Relaxed structures from a DFT study of the reaction O-H* + WCl5 → O-WCl4* + HCl (first ligand exchange) on hydroxylated α-Al2O3(0001), with 15.3 bridging OH per nm²

They can include metastable forms and reference structures, such as a clean host or a free molecule. Learned potentials proposed many of the starting structures, and made any amorphous part.

A slab (Al49Cl4H20O84W, net moment 1 μB), relaxed in r2SCAN+rVV10 with the first 35 atoms held:
158
Lattice="12.5758 0 0 -6.2879 10.891 0 0 0 25" pbc="T T F"
Al 0.001 0 6
Al 8.085 1.556 6
Al 3.594 3.112 6
Al -0.897 4.668 6
Al 7.187 6.224 6
Al 2.696 7.78 6
Al -1.796 9.335 6
O 11.002 0.59 6.137
O 1.299 1.069 6.137
O 3.871 1.453 6.137
O 6.511 2.146 6.137
O 9.383 2.625 6.137
O -0.621 3.009 6.137
O 2.019 3.702 6.137
O 4.892 4.181 6.137
O 7.464 4.565 6.137
O -2.472 5.258 6.137
O 0.401 5.737 6.137
O 2.972 6.121 6.137
O 5.612 6.814 6.137
O -4.091 7.293 6.137
O -1.519 7.677 6.137
O 1.121 8.369 6.137
O 3.994 8.848 6.137
O 6.565 9.233 6.137
O -3.37 9.925 6.137
O -0.498 10.404 6.137
O 2.074 10.788 6.137
Al 5.39 1.038 7.002
Al 0.899 2.594 7.002
Al 8.984 4.149 7.002
Al 4.492 5.705 7.002
Al 0.001 7.261 7.002
Al -4.49 8.817 7.002
Al 3.594 10.373 7.002
Al 2.696 0.517 7.278
Al 10.778 2.075 7.279
Al 6.292 3.631 7.282
Al 1.796 5.187 7.279
Al -2.695 6.743 7.282
Al 5.392 8.299 7.283
Al 0.898 9.858 7.282
O 4.278 0.067 8.279
O 6.791 0.563 8.278
O 9.598 0.934 8.278
O -0.216 1.619 8.28
O 2.299 2.107 8.265
O 5.11 2.489 8.274
O 7.871 3.179 8.281
O 10.384 3.669 8.274
O 0.614 4.046 8.277
O 3.373 4.738 8.292
O 5.889 5.228 8.275
O 8.701 5.601 8.277
O -1.11 6.291 8.28
O 1.403 6.789 8.285
O 4.199 7.15 8.29
O 6.969 7.845 8.276
O -3.09 8.341 8.275
O -0.276 8.714 8.287
O 2.471 9.403 8.287
O 4.989 9.894 8.276
O -4.776 10.267 8.276
Al 3.602 3.095 9.14
Al -0.903 4.664 9.15
Al 8.088 1.56 9.159
Al 7.188 6.224 9.151
Al 2.692 7.79 9.15
Al -1.797 9.34 9.156
Al 6.288 10.882 9.156
Al 5.398 1.038 9.618
Al 0.882 2.567 9.593
Al 8.983 4.153 9.617
Al 4.496 5.706 9.615
Al -0.007 7.275 9.613
Al -4.491 8.823 9.611
Al 3.592 10.388 9.616
O 2.213 3.542 10.419
O 3.815 8.739 10.445
O 8.359 0.132 10.46
O 11.19 0.487 10.468
O 1.115 0.958 10.46
O 3.879 1.676 10.465
O 6.699 2.042 10.471
O 9.208 2.529 10.472
O -0.606 3.247 10.466
O 4.708 4.074 10.458
O 7.462 4.793 10.461
O -2.278 5.152 10.456
O 0.239 5.651 10.462
O 2.928 6.356 10.511
O 5.797 6.704 10.457
O 8.296 7.191 10.457
O -1.524 7.911 10.458
O 1.298 8.237 10.529
O 6.564 9.458 10.458
O -3.184 9.82 10.461
O -0.678 10.302 10.469
Al 1.816 5.081 11.25
Al 2.699 0.524 11.393
Al 10.796 2.093 11.405
Al 6.298 3.636 11.4
Al -2.708 6.753 11.38
Al 5.412 8.301 11.394
Al 0.896 9.877 11.41
Al 12.556 0.021 11.731
Al 8.073 1.588 11.737
Al 3.595 3.133 11.722
Al -0.909 4.723 11.733
Al 7.165 6.244 11.727
Al 2.724 7.858 11.722
Al -1.82 9.364 11.729
O 0.67 4.392 12.535
O 3.14 4.702 12.531
O 4.231 7.327 12.529
O 4.064 0 12.621
O 6.938 0.46 12.612
O 9.62 1.123 12.572
O -0.406 1.552 12.623
O 2.427 2.037 12.59
H 0.378 2.124 12.649
O 5.113 2.673 12.58
O 7.664 3.11 12.626
O -2.008 3.581 12.615
O 6.023 5.124 12.591
H 3.885 5.322 12.588
O 8.706 5.767 12.557
O -1.346 6.248 12.576
O 6.769 7.767 12.617
O -2.959 8.24 12.599
O -0.281 8.892 12.591
O 2.305 9.374 12.572
O 5.132 9.785 12.587
H 3.042 10.006 12.631
O -4.762 10.45 12.56
H 4.817 0.612 12.661
H 8.404 3.739 12.661
H -0.677 6.941 12.661
H 7.526 8.375 12.656
O 1.661 6.945 13.225
H 7.256 0.187 13.479
H 9.78 1.322 13.495
H 2.739 1.788 13.463
H 5.289 2.885 13.496
H -1.666 3.333 13.478
H 0.965 4.372 13.45
H 6.329 4.889 13.469
H 8.9 5.981 13.47
H 4.391 7.432 13.472
H -2.618 7.982 13.461
H -0.166 9.173 13.505
H 5.403 9.519 13.469
H -4.577 10.617 13.483
W 1.553 7.009 14.947
Cl 1.803 4.791 15.613
Cl -0.663 6.751 15.571
Cl 1.221 9.247 15.555
Cl 3.733 7.318 15.71

A slab (Al49Cl4H20O84W, net moment 1 μB), relaxed in r2SCAN+rVV10 with the first 35 atoms held:
158
Lattice="12.5758 0 0 -6.2879 10.891 0 0 0 25" pbc="T T F"
Al 0.001 0 6
Al 8.085 1.556 6
Al 3.594 3.112 6
Al -0.897 4.668 6
Al 7.187 6.224 6
Al 2.696 7.78 6
Al -1.796 9.335 6
O 11.002 0.59 6.137
O 1.299 1.069 6.137
O 3.871 1.453 6.137
O 6.511 2.146 6.137
O 9.383 2.625 6.137
O -0.621 3.009 6.137
O 2.019 3.702 6.137
O 4.892 4.181 6.137
O 7.464 4.565 6.137
O -2.472 5.258 6.137
O 0.401 5.737 6.137
O 2.972 6.121 6.137
O 5.612 6.814 6.137
O -4.091 7.293 6.137
O -1.519 7.677 6.137
O 1.121 8.369 6.137
O 3.994 8.848 6.137
O 6.565 9.233 6.137
O -3.37 9.925 6.137
O -0.498 10.404 6.137
O 2.074 10.789 6.137
Al 5.391 1.038 7.002
Al 0.899 2.594 7.002
Al 8.984 4.149 7.002
Al 4.492 5.705 7.002
Al 0.001 7.261 7.002
Al -4.491 8.817 7.002
Al 3.594 10.373 7.002
Al 2.695 0.516 7.284
Al 10.779 2.072 7.282
Al 6.292 3.63 7.281
Al 1.797 5.188 7.278
Al -2.697 6.743 7.277
Al 5.39 8.299 7.284
Al 0.901 9.856 7.278
O 4.278 0.07 8.281
O 6.79 0.559 8.277
O 9.6 0.931 8.277
O -0.211 1.622 8.281
O 2.297 2.126 8.296
O 5.111 2.495 8.286
O 7.87 3.173 8.279
O 10.38 3.667 8.271
O 0.623 4.045 8.292
O 3.378 4.725 8.288
O 5.885 5.217 8.286
O 8.696 5.596 8.274
O -1.123 6.292 8.264
O 1.4 6.782 8.274
O 4.204 7.149 8.28
O 6.971 7.844 8.276
O -3.091 8.341 8.272
O -0.286 8.715 8.276
O 2.478 9.4 8.275
O 4.994 9.894 8.276
O -4.773 10.271 8.277
Al 3.607 3.109 9.148
Al -0.917 4.668 9.135
Al 8.092 1.549 9.156
Al 7.189 6.222 9.152
Al 2.695 7.786 9.154
Al -1.802 9.339 9.152
Al -6.284 10.887 9.16
Al 5.404 1.029 9.617
Al 0.892 2.586 9.621
Al 8.971 4.14 9.614
Al 4.5 5.707 9.616
Al -0.013 7.29 9.588
Al -4.491 8.815 9.611
Al 3.598 10.368 9.617
O 0.16 5.647 10.41
O 8.312 7.179 10.45
O 8.365 0.112 10.461
O 11.193 0.476 10.466
O 1.12 0.966 10.471
O 3.866 1.671 10.453
O 6.701 2.034 10.464
O 9.202 2.513 10.465
O -0.624 3.234 10.459
O 2.229 3.622 10.538
O 4.679 4.089 10.532
O 7.458 4.784 10.463
O -2.299 5.136 10.46
O 2.967 6.299 10.463
O 5.81 6.701 10.455
O -1.522 7.899 10.456
O 1.318 8.235 10.46
O 3.813 8.728 10.451
O 6.572 9.461 10.457
O -3.18 9.809 10.461
O -0.671 10.288 10.467
Al 1.677 5.229 11.247
Al 2.696 0.492 11.399
Al 10.781 2.062 11.398
Al 6.309 3.637 11.414
Al -2.693 6.737 11.385
Al 5.414 8.303 11.402
Al 0.928 9.825 11.393
Al 12.555 0.012 11.745
Al 8.064 1.566 11.729
Al 3.617 3.053 11.719
Al -0.945 4.671 11.715
Al 7.189 6.249 11.721
Al 2.748 7.766 11.743
Al -1.799 9.344 11.721
O 5.15 2.63 12.542
O 0.649 4.236 12.512
O 1.68 6.555 12.539
O 6.946 0.419 12.606
O 9.606 1.098 12.567
O -0.42 1.543 12.624
O 2.455 1.991 12.589
O 7.663 3.093 12.622
O -2.04 3.55 12.617
O 6.025 5.149 12.591
O 8.721 5.758 12.558
O -1.31 6.204 12.605
H -0.602 6.869 12.616
O 4.284 7.374 12.577
O 6.809 7.777 12.594
O -2.937 8.22 12.592
H 7.562 8.388 12.627
O -0.259 8.838 12.568
O 2.283 9.279 12.616
O 5.124 9.778 12.582
O -4.76 10.436 12.569
O -2.209 10.86 12.617
H 4.832 0.582 12.659
H 0.333 2.156 12.656
H 8.414 3.708 12.677
H 4.588 6.468 12.718
H 3.045 9.88 12.682
O 3.344 4.422 13.306
H 0.723 4.517 13.432
H 5.349 9.418 13.444
H 7.307 0.168 13.459
H 9.779 1.312 13.484
H 2.713 1.742 13.482
H 5.376 2.737 13.472
H -1.673 3.282 13.463
H 6.271 4.911 13.491
H 8.872 5.975 13.478
H 1.546 6.48 13.487
H -2.611 7.961 13.456
H -0.101 9.106 13.474
H -4.591 10.618 13.493
W 3.364 4.512 15.026
Cl 5.521 3.72 15.518
Cl 1.184 5.324 15.468
Cl 4.1 6.541 15.783
Cl 2.608 2.501 15.885
